Relaxed structures from a DFT study of a free-standing 1.84 nm diameter [100] nanowire of RuAl (Pm-3m); 60 atoms per repeat

They can include metastable forms, forms that only their symmetry keeps from distorting, and reference structures, such as a clean host or a free molecule. Many lattices were held, and may come from another functional.

A wire (30 Al and 30 Ru atoms), relaxed in PBEsol:
60
Lattice="2.983 0 0 0 29.1 0 0 -14.55 25.2013" pbc="T F F"
Al 1.492 5.667 3.925
Al 1.492 8.883 3.925
Ru 0 7.275 5.104
Ru 0 4.239 5.277
Ru 0 10.311 5.277
Al 1.492 2.757 6.716
Al 1.492 5.811 6.679
Al 1.492 8.739 6.679
Al 1.492 11.793 6.716
Ru 0 4.324 8.146
Ru 0 10.226 8.146
Ru 0 1.301 8.197
Ru 0 7.275 8.155
Ru 0 13.249 8.197
Al 1.492 2.852 9.598
Al 1.492 5.79 9.624
Al 1.492 8.76 9.625
Al 1.492 11.698 9.598
Al 1.492 -0.124 9.696
Al 1.492 14.674 9.697
Ru 0 1.419 11.1
Ru 0 4.316 11.105
Ru 0 7.275 11.109
Ru 0 10.234 11.105
Ru 0 13.131 11.1
Ru 0 -1.492 11.342
Ru 0 16.043 11.342
Al 1.492 0.089 12.601
Al 1.492 2.878 12.601
Al 1.492 5.807 12.601
Al 1.492 8.743 12.601
Al 1.492 11.672 12.601
Al 1.492 14.461 12.601
Ru 0 -1.492 13.859
Ru 0 16.043 13.859
Ru 0 1.419 14.102
Ru 0 4.316 14.096
Ru 0 7.275 14.092
Ru 0 10.234 14.096
Ru 0 13.131 14.102
Al 1.492 -0.124 15.505
Al 1.492 14.674 15.505
Al 1.492 2.851 15.604
Al 1.492 5.79 15.577
Al 1.492 8.76 15.577
Al 1.492 11.698 15.604
Ru 0 1.301 17.004
Ru 0 7.275 17.047
Ru 0 13.249 17.004
Ru 0 4.324 17.055
Ru 0 10.226 17.055
Al 1.492 2.757 18.485
Al 1.492 5.811 18.522
Al 1.492 8.739 18.522
Al 1.492 11.793 18.485
Ru 0 4.239 19.924
Ru 0 10.311 19.924
Ru 0 7.275 20.097
Al 1.492 5.667 21.276
Al 1.492 8.883 21.276

A wire (30 Al and 30 Ru atoms), relaxed in r2SCAN:
60
Lattice="2.983 0 0 0 29.1 0 0 -14.55 25.2013" pbc="T F F"
Al 1.492 5.672 3.916
Al 1.492 8.878 3.916
Ru 0 7.275 5.095
Ru 0 4.223 5.234
Ru 0 10.327 5.234
Al 1.492 2.775 6.712
Al 1.492 5.789 6.668
Al 1.492 8.762 6.669
Al 1.492 11.775 6.714
Ru 0 4.311 8.144
Ru 0 7.275 8.129
Ru 0 10.238 8.145
Ru 0 1.285 8.156
Ru 0 13.267 8.156
Al 1.492 2.833 9.595
Al 1.492 5.793 9.611
Al 1.492 8.756 9.611
Al 1.492 11.717 9.595
Al 1.492 -0.12 9.674
Al 1.492 14.668 9.674
Ru 0 1.393 11.098
Ru 0 4.314 11.099
Ru 0 7.275 11.109
Ru 0 10.236 11.099
Ru 0 13.154 11.098
Ru 0 -1.518 11.323
Ru 0 16.068 11.321
Al 1.492 0.064 12.601
Al 1.492 2.87 12.6
Al 1.492 5.798 12.6
Al 1.492 8.752 12.601
Al 1.492 11.68 12.601
Al 1.492 14.486 12.6
Ru 0 -1.518 13.88
Ru 0 16.068 13.879
Ru 0 1.396 14.103
Ru 0 4.314 14.102
Ru 0 7.275 14.092
Ru 0 10.236 14.103
Ru 0 13.157 14.104
Al 1.492 -0.118 15.528
Al 1.492 14.67 15.528
Al 1.492 2.833 15.607
Al 1.492 5.794 15.59
Al 1.492 8.757 15.59
Al 1.492 11.717 15.606
Ru 0 1.283 17.046
Ru 0 13.265 17.046
Ru 0 4.312 17.057
Ru 0 7.275 17.073
Ru 0 10.239 17.057
Al 1.492 2.775 18.487
Al 1.492 5.788 18.533
Al 1.492 8.761 18.533
Al 1.492 11.775 18.489
Ru 0 4.223 19.967
Ru 0 10.327 19.968
Ru 0 7.275 20.106
Al 1.492 5.672 21.286
Al 1.492 8.878 21.286
